Relaxed structures: Mg2Hf2SbAs

Biaxial strain was applied to Mg2Hf2SbAs in the (001) plane. Positive strain is tensile. Indices refer to the conventional cell of the ordered crystal (Cmcm). On the tetragonal axes of the simpler crystal in which As and Sb aren't told apart, (001) is of the type {110}. The atoms and the rest of the lattice relaxed, so that the only stress is the imposed one.

Mg2Hf2SbAs (Cmcm), relaxed in r2SCAN+D3(BJ)-ATM:
{"group": "Cmcm", "cell": {"a": 5.96, "b": 14.378, "c": 5.957}, "sites": [["As", "4c", 0, 0.114, 0.25], ["Hf", "8d", 0.25, 0.25, 0], ["Mg", "4c", 0, 0.0781, 0.75], ["Mg", "4c", 0, 0.4089, 0.75], ["Sb", "4c", 0, 0.3975, 0.25]]}

Mg2Hf2SbAs (Cmcm), -1% biaxial strain in the (001) plane, relaxed in r2SCAN:
{"group": "Cmcm", "cell": {"a": 5.931, "b": 14.28, "c": 6.012}, "sites": [["As", "4c", 0, 0.386, 0.25], ["Hf", "8d", 0.25, 0.25, 0], ["Mg", "4c", 0, 0.0915, 0.75], ["Mg", "4c", 0, 0.422, 0.75], ["Sb", "4c", 0, 0.1024, 0.25]]}

Mg2Hf2SbAs (Cmcm), -1% biaxial strain in the (001) plane, relaxed in PBEsol:
{"group": "Cmcm", "cell": {"a": 5.885, "b": 14.234, "c": 5.953}, "sites": [["As", "4c", 0, 0.1143, 0.25], ["Hf", "8d", 0.25, 0.25, 0], ["Mg", "4c", 0, 0.078, 0.75], ["Mg", "4c", 0, 0.4084, 0.75], ["Sb", "4c", 0, 0.3977, 0.25]]}

Mg2Hf2SbAs (Cmcm), -1% biaxial strain in the (001) plane, relaxed in r2SCAN+D3(BJ)-ATM:
{"group": "Cmcm", "cell": {"a": 5.9, "b": 14.237, "c": 5.981}, "sites": [["As", "4c", 0, 0.3865, 0.25], ["Hf", "8d", 0.25, 0.25, 0], ["Mg", "4c", 0, 0.0914, 0.75], ["Mg", "4c", 0, 0.4221, 0.75], ["Sb", "4c", 0, 0.102, 0.25]]}

Mg2Hf2SbAs (Cmcm), -1% biaxial strain in the (001) plane, relaxed in HSE06:
{"group": "Cmcm", "cell": {"a": 5.947, "b": 14.229, "c": 6.034}, "sites": [["As", "4c", 0, 0.3854, 0.25], ["Hf", "8d", 0.25, 0.25, 0], ["Mg", "4c", 0, 0.0914, 0.75], ["Mg", "4c", 0, 0.4223, 0.75], ["Sb", "4c", 0, 0.1027, 0.25]]}

Mg2Hf2SbAs (Cmcm), -0.5% biaxial strain in the (001) plane, relaxed in r2SCAN:
{"group": "Cmcm", "cell": {"a": 5.961, "b": 14.352, "c": 5.999}, "sites": [["As", "4c", 0, 0.3858, 0.25], ["Hf", "8d", 0.25, 0.25, 0], ["Mg", "4c", 0, 0.0914, 0.75], ["Mg", "4c", 0, 0.4218, 0.75], ["Sb", "4c", 0, 0.1026, 0.25]]}

Mg2Hf2SbAs (Cmcm), -0.5% biaxial strain in the (001) plane, relaxed in PBEsol:
{"group": "Cmcm", "cell": {"a": 5.915, "b": 14.306, "c": 5.942}, "sites": [["As", "4c", 0, 0.3854, 0.25], ["Hf", "8d", 0.25, 0.25, 0], ["Mg", "4c", 0, 0.0914, 0.75], ["Mg", "4c", 0, 0.4219, 0.75], ["Sb", "4c", 0, 0.1026, 0.25]]}

Mg2Hf2SbAs (Cmcm), -0.5% biaxial strain in the (001) plane, relaxed in r2SCAN+D3(BJ)-ATM:
{"group": "Cmcm", "cell": {"a": 5.93, "b": 14.308, "c": 5.968}, "sites": [["As", "4c", 0, 0.1137, 0.25], ["Hf", "8d", 0.25, 0.25, 0], ["Mg", "4c", 0, 0.078, 0.75], ["Mg", "4c", 0, 0.4088, 0.75], ["Sb", "4c", 0, 0.3977, 0.25]]}

Mg2Hf2SbAs (Cmcm), -0.5% biaxial strain in the (001) plane, relaxed in HSE06:
{"group": "Cmcm", "cell": {"a": 5.977, "b": 14.301, "c": 6.022}, "sites": [["As", "4c", 0, 0.3851, 0.25], ["Hf", "8d", 0.25, 0.25, 0], ["Mg", "4c", 0, 0.0913, 0.75], ["Mg", "4c", 0, 0.4221, 0.75], ["Sb", "4c", 0, 0.1029, 0.25]]}

Mg2Hf2SbAs (Cmcm), +0.5% biaxial strain in the (001) plane, relaxed in r2SCAN:
{"group": "Cmcm", "cell": {"a": 6.021, "b": 14.497, "c": 5.975}, "sites": [["As", "4c", 0, 0.1148, 0.25], ["Hf", "8d", 0.25, 0.25, 0], ["Mg", "4c", 0, 0.0786, 0.75], ["Mg", "4c", 0, 0.4089, 0.75], ["Sb", "4c", 0, 0.3969, 0.25]]}

Mg2Hf2SbAs (Cmcm), +0.5% biaxial strain in the (001) plane, relaxed in PBEsol:
{"group": "Cmcm", "cell": {"a": 5.974, "b": 14.45, "c": 5.92}, "sites": [["As", "4c", 0, 0.1153, 0.25], ["Hf", "8d", 0.25, 0.25, 0], ["Mg", "4c", 0, 0.0784, 0.75], ["Mg", "4c", 0, 0.4088, 0.75], ["Sb", "4c", 0, 0.3969, 0.25]]}

Mg2Hf2SbAs (Cmcm), +0.5% biaxial strain in the (001) plane, relaxed in r2SCAN+D3(BJ)-ATM:
{"group": "Cmcm", "cell": {"a": 5.989, "b": 14.452, "c": 5.945}, "sites": [["As", "4c", 0, 0.1143, 0.25], ["Hf", "8d", 0.25, 0.25, 0], ["Mg", "4c", 0, 0.0783, 0.75], ["Mg", "4c", 0, 0.409, 0.75], ["Sb", "4c", 0, 0.3973, 0.25]]}

Mg2Hf2SbAs (Cmcm), +0.5% biaxial strain in the (001) plane, relaxed in HSE06:
{"group": "Cmcm", "cell": {"a": 6.037, "b": 14.444, "c": 6.0}, "sites": [["As", "4c", 0, 0.1155, 0.25], ["Hf", "8d", 0.25, 0.25, 0], ["Mg", "4c", 0, 0.0782, 0.75], ["Mg", "4c", 0, 0.409, 0.75], ["Sb", "4c", 0, 0.3966, 0.25]]}

Mg2Hf2SbAs (Cmcm), +1% biaxial strain in the (001) plane, relaxed in r2SCAN:
{"group": "Cmcm", "cell": {"a": 6.051, "b": 14.569, "c": 5.964}, "sites": [["As", "4c", 0, 0.1151, 0.25], ["Hf", "8d", 0.25, 0.25, 0], ["Mg", "4c", 0, 0.0788, 0.75], ["Mg", "4c", 0, 0.409, 0.75], ["Sb", "4c", 0, 0.3966, 0.25]]}

Mg2Hf2SbAs (Cmcm), +1% biaxial strain in the (001) plane, relaxed in PBEsol:
{"group": "Cmcm", "cell": {"a": 6.004, "b": 14.522, "c": 5.91}, "sites": [["As", "4c", 0, 0.1157, 0.25], ["Hf", "8d", 0.25, 0.25, 0], ["Mg", "4c", 0, 0.0786, 0.75], ["Mg", "4c", 0, 0.4089, 0.75], ["Sb", "4c", 0, 0.3966, 0.25]]}

Mg2Hf2SbAs (Cmcm), +1% biaxial strain in the (001) plane, relaxed in r2SCAN+D3(BJ)-ATM:
{"group": "Cmcm", "cell": {"a": 6.019, "b": 14.524, "c": 5.934}, "sites": [["As", "4c", 0, 0.1146, 0.25], ["Hf", "8d", 0.25, 0.25, 0], ["Mg", "4c", 0, 0.0785, 0.75], ["Mg", "4c", 0, 0.4091, 0.75], ["Sb", "4c", 0, 0.397, 0.25]]}

Mg2Hf2SbAs (Cmcm), +1% biaxial strain in the (001) plane, relaxed in HSE06:
{"group": "Cmcm", "cell": {"a": 6.067, "b": 14.516, "c": 5.989}, "sites": [["As", "4c", 0, 0.1158, 0.25], ["Hf", "8d", 0.25, 0.25, 0], ["Mg", "4c", 0, 0.0784, 0.75], ["Mg", "4c", 0, 0.4091, 0.75], ["Sb", "4c", 0, 0.3963, 0.25]]}

Mg2Hf2SbAs (Cmcm), +1% biaxial strain in the (001) plane, other dimensions held, relaxed in r2SCAN:
{"group": "Cmcm", "cell": {"a": 6.051, "b": 14.569, "c": 5.986}, "sites": [["As", "4c", 0, 0.1152, 0.25], ["Hf", "8d", 0.25, 0.25, 0], ["Mg", "4c", 0, 0.0789, 0.75], ["Mg", "4c", 0, 0.4089, 0.75], ["Sb", "4c", 0, 0.3966, 0.25]]}

Mg2Hf2SbAs (Cmcm), +1% biaxial strain in the (001) plane, other dimensions held, relaxed in PBEsol:
{"group": "Cmcm", "cell": {"a": 6.004, "b": 14.522, "c": 5.93}, "sites": [["As", "4c", 0, 0.1158, 0.25], ["Hf", "8d", 0.25, 0.25, 0], ["Mg", "4c", 0, 0.0786, 0.75], ["Mg", "4c", 0, 0.4088, 0.75], ["Sb", "4c", 0, 0.3965, 0.25]]}

Mg2Hf2SbAs (Cmcm), +1% biaxial strain in the (001) plane, other dimensions held, relaxed in r2SCAN+D3(BJ)-ATM:
{"group": "Cmcm", "cell": {"a": 6.019, "b": 14.524, "c": 5.956}, "sites": [["As", "4c", 0, 0.1147, 0.25], ["Hf", "8d", 0.25, 0.25, 0], ["Mg", "4c", 0, 0.0786, 0.75], ["Mg", "4c", 0, 0.409, 0.75], ["Sb", "4c", 0, 0.3969, 0.25]]}

Mg2Hf2SbAs (Cmcm), +1% biaxial strain in the (001) plane, other dimensions held, relaxed in HSE06:
{"group": "Cmcm", "cell": {"a": 6.067, "b": 14.516, "c": 6.013}, "sites": [["As", "4c", 0, 0.116, 0.25], ["Hf", "8d", 0.25, 0.25, 0], ["Mg", "4c", 0, 0.0784, 0.75], ["Mg", "4c", 0, 0.409, 0.75], ["Sb", "4c", 0, 0.3962, 0.25]]}
